Relaxed structures: P-3m1 Rb2PtC2(10-10) on Cmc21 Bi2SiO5(110)

3 cells of Rb2PtC2(10-10) on 2 of Bi2SiO5(110), with [0001] along [001]; the film is strained by +2.3% and +0.2% in the plane and −0.3% along its normal. The learned potential PET-MAD placed the film on the substrate, for up to three pairs of terminations. DFT then relaxed up to 6 Å on each side of the interface, with the rest of the substrate held and the rest of the film rigid, and the same atoms of each slab alone.

The interface (32 Bi, 30 C, 80 O, 15 Pt, 30 Rb and 16 Si atoms), relaxed in r2SCAN+rVV10:
203
Lattice="5.3101 0 0 0 16.0916 0 0 0 57.6" pbc="T T F"
Bi 4.846 4.346 7.262
Bi 4.846 12.392 7.262
O 3.321 5.763 7.751
O 3.321 13.808 7.751
O 3.7 2.759 7.853
O 3.7 10.805 7.853
O 3.202 0.245 8.883
O 0.659 3.653 8.867
O 3.202 8.29 8.883
O 0.659 11.699 8.867
Si 3.053 6.719 9.029
Si 3.053 14.765 9.029
Bi 5.043 1.538 9.055
Bi 5.043 9.583 9.055
O 1.515 6.429 9.593
O 1.515 14.475 9.593
O 4.144 6.163 10.153
O 4.144 14.209 10.153
Bi 2.441 3.776 10.376
Bi 2.441 11.821 10.376
Si 0.353 6.205 10.768
Si 0.353 14.251 10.768
O 4.101 2.148 10.865
O 4.101 10.194 10.865
O 1.429 2.044 11.055
O 1.429 10.09 11.055
O 0.705 4.795 11.446
O 0.705 12.841 11.446
O 0.42 7.441 11.789
O 0.42 15.487 11.789
Bi 2.646 0.336 11.937
Bi 2.646 8.382 11.937
Bi 5.302 2.786 12.614
Bi 5.302 10.832 12.614
O 3.047 3.943 12.684
O 3.047 11.989 12.684
O 4.106 1.097 13.497
O 4.106 9.143 13.497
O 1.451 1.062 13.595
O 3.047 6.556 13.628
O 1.451 9.107 13.595
O 3.047 14.602 13.628
Si 2.939 4.976 13.912
Si 2.939 13.022 13.912
Bi 0.021 7.507 14.248
Bi 0.021 15.553 14.248
O 1.522 4.688 14.711
O 1.522 12.733 14.711
O 4.177 4.599 14.955
O 4.177 12.645 14.955
Bi 2.676 1.78 15.418
Bi 2.676 9.825 15.418
Si 0.284 4.311 15.754
Si 0.284 12.357 15.754
O 0.392 2.731 16.038
O 0.392 10.777 16.038
O 4.106 0.179 16.072
O 4.106 8.225 16.072
O 1.451 0.144 16.169
O 1.451 8.19 16.169
O 0.392 5.344 16.982
O 0.392 13.39 16.982
Bi 2.676 6.473 17.113
Bi 2.676 14.518 17.113
Bi 0.021 0.957 17.695
Bi 0.021 9.003 17.695
O 3.047 2.085 17.826
O 3.047 10.131 17.826
O 4.106 7.285 18.638
O 4.106 15.331 18.638
O 1.451 7.25 18.736
O 1.451 15.296 18.736
O 3.047 4.699 18.77
O 3.047 12.744 18.77
Si 2.939 3.119 19.054
Si 2.939 11.165 19.054
Bi 0.021 5.65 19.39
Bi 0.021 13.696 19.39
O 1.522 2.83 19.853
O 1.522 10.876 19.853
O 4.177 2.742 20.097
O 4.177 10.788 20.097
Bi 2.676 7.968 20.56
Bi 2.676 16.014 20.56
Si 0.284 2.453 20.896
Si 0.284 10.499 20.896
O 0.392 0.874 21.18
O 4.106 6.368 21.213
O 0.392 8.919 21.18
O 4.106 14.414 21.213
O 1.451 6.332 21.311
O 1.451 14.378 21.311
O 0.418 3.474 22.134
O 0.426 11.556 22.105
Bi 2.61 4.56 22.264
Bi 2.611 12.694 22.259
O 3.245 0.379 22.838
Bi 0.005 7.121 22.83
Bi 5.277 15.242 22.819
O 2.999 8.134 23.041
O 3.191 10.84 23.533
O 4.044 5.439 23.814
O 1.438 5.366 23.89
O 4.028 13.557 23.872
O 1.431 13.378 24.042
O 3.025 2.834 24.085
Si 2.894 9.368 24.057
Si 3.042 1.225 24.192
Bi 5.13 11.825 24.593
O 1.395 9.356 24.736
O 1.649 0.649 24.839
Bi 5.198 3.831 24.792
O 4.315 0.806 25.163
O 4.028 9.17 25.263
Bi 2.614 6.169 25.485
O 0.3 7.133 25.682
Si 0.238 8.717 25.741
Bi 2.525 13.876 25.823
Si 0.449 0.675 25.977
O 3.788 12.201 26.285
O 3.871 4.555 26.401
O 1.294 4.802 26.616
O 0.618 2.098 26.763
O 1.26 12.309 26.755
O 0.477 15.436 26.836
O 0.526 9.388 27.169
Bi 2.334 10.636 27.443
Bi 2.434 3.34 27.5
Rb 5.262 6.687 28.355
Rb 5.007 13.329 28.652
Rb 5.08 1.228 29.148
Pt 2.101 4.292 30.117
C 0.088 4.288 30.213
C 4.127 4.314 30.217
Pt 1.929 10.12 30.166
C 3.959 10.075 30.242
C 5.231 10.092 30.23
Pt 1.715 15.185 30.927
C 3.732 15.19 30.937
C 5.003 15.16 30.978
Rb 3.277 7.277 31.752
Rb 3.315 12.533 32.044
Rb 3.197 1.769 32.103
Rb 0.31 4.484 33.485
Rb 0.346 9.951 33.464
Rb 0.259 15.227 33.813
Pt 1.78 1.835 35.088
C 3.795 1.836 35.089
C 5.075 1.836 35.088
Pt 1.78 7.199 35.088
C 3.795 7.2 35.089
C 5.075 7.199 35.088
Pt 1.78 12.563 35.088
C 3.795 12.563 35.089
C 5.075 12.563 35.088
Rb 3.262 4.517 36.625
Rb 3.262 9.881 36.625
Rb 3.262 15.245 36.625
Rb 0.3 1.835 38.171
Rb 0.3 7.199 38.171
Rb 0.3 12.563 38.171
Pt 1.78 4.517 39.709
C 3.795 4.518 39.709
C 5.075 4.518 39.708
Pt 1.78 9.881 39.709
C 3.795 9.882 39.709
C 5.075 9.881 39.708
Pt 1.78 15.245 39.709
C 3.795 15.245 39.709
C 5.075 15.245 39.708
Rb 3.262 1.835 41.246
Rb 3.262 7.199 41.246
Rb 3.262 12.563 41.246
Rb 0.3 4.517 42.792
Rb 0.3 9.881 42.792
Rb 0.3 15.245 42.792
Pt 1.78 1.835 44.329
C 3.795 1.836 44.33
C 5.075 1.836 44.329
Pt 1.78 7.199 44.329
C 3.795 7.2 44.33
C 5.075 7.199 44.329
Pt 1.78 12.563 44.329
C 3.795 12.563 44.33
C 5.075 12.563 44.329
Rb 3.202 4.519 45.856
Rb 3.202 9.883 45.856
Rb 3.202 15.246 45.856
Rb 0.311 1.833 47.346
Rb 0.311 7.197 47.346
Rb 0.311 12.561 47.346
Pt 1.578 4.509 48.925
C 3.599 4.513 48.894
C 4.871 4.513 48.909
Pt 1.578 9.873 48.925
C 3.599 9.877 48.894
C 4.871 9.877 48.909
Pt 1.578 15.236 48.925
C 3.599 15.241 48.894
C 4.871 15.241 48.909
Rb 3.386 1.835 50.311
Rb 3.386 7.199 50.311
Rb 3.386 12.562 50.311

The strained slab of P-3m1 Rb2PtC2(10-10) alone (30 C, 15 Pt and 30 Rb atoms), relaxed in r2SCAN+rVV10:
75
Lattice="5.3101 0 0 0 16.0916 0 0 0 34.56" pbc="T T F"
Rb 0.218 1.82 6.668
Rb 0.221 7.184 6.668
Rb 0.223 12.548 6.668
Pt 1.962 4.502 8.049
C 3.978 4.501 8.04
Pt 1.965 9.866 8.048
C 3.981 9.864 8.04
Pt 1.964 15.23 8.047
C 3.98 15.228 8.039
C 5.256 4.501 8.057
C 5.259 9.865 8.057
C 5.258 15.229 8.056
Rb 3.258 1.817 9.632
Rb 3.259 7.181 9.632
Rb 3.259 12.545 9.631
Rb 0.337 4.494 11.122
Rb 0.338 9.858 11.121
Rb 0.338 15.222 11.121
Pt 1.779 1.81 12.661
C 3.794 1.811 12.662
C 5.074 1.81 12.661
Pt 1.779 7.174 12.661
C 3.794 7.174 12.662
C 5.074 7.174 12.661
Pt 1.779 12.538 12.661
C 3.794 12.538 12.662
C 5.074 12.538 12.661
Rb 3.261 4.492 14.199
Rb 3.261 9.856 14.199
Rb 3.261 15.22 14.199
Rb 0.299 1.81 15.745
Rb 0.299 7.174 15.745
Rb 0.299 12.538 15.745
Pt 1.779 4.492 17.282
C 3.794 4.492 17.283
C 5.074 4.492 17.281
Pt 1.779 9.856 17.282
C 3.794 9.856 17.283
C 5.074 9.856 17.281
Pt 1.779 15.22 17.282
C 3.794 15.22 17.283
C 5.074 15.22 17.281
Rb 3.261 1.81 18.819
Rb 3.261 7.174 18.819
Rb 3.261 12.538 18.819
Rb 0.299 4.492 20.365
Rb 0.299 9.856 20.365
Rb 0.299 15.22 20.365
Pt 1.779 1.81 21.902
C 3.794 1.811 21.903
C 5.074 1.81 21.902
Pt 1.779 7.174 21.902
C 3.794 7.174 21.903
C 5.074 7.174 21.902
Pt 1.779 12.538 21.902
C 3.794 12.538 21.903
C 5.074 12.538 21.902
Rb 3.201 4.494 23.43
Rb 3.201 9.857 23.43
Rb 3.201 15.221 23.43
Rb 0.31 1.808 24.919
Rb 0.31 7.172 24.919
Rb 0.31 12.536 24.919
Pt 1.577 4.484 26.498
C 3.598 4.488 26.468
C 4.87 4.488 26.483
Pt 1.577 9.848 26.498
C 3.598 9.852 26.468
C 4.87 9.852 26.483
Pt 1.577 15.211 26.498
C 3.598 15.216 26.468
C 4.87 15.215 26.483
Rb 3.385 1.81 27.884
Rb 3.385 7.173 27.884
Rb 3.385 12.537 27.884
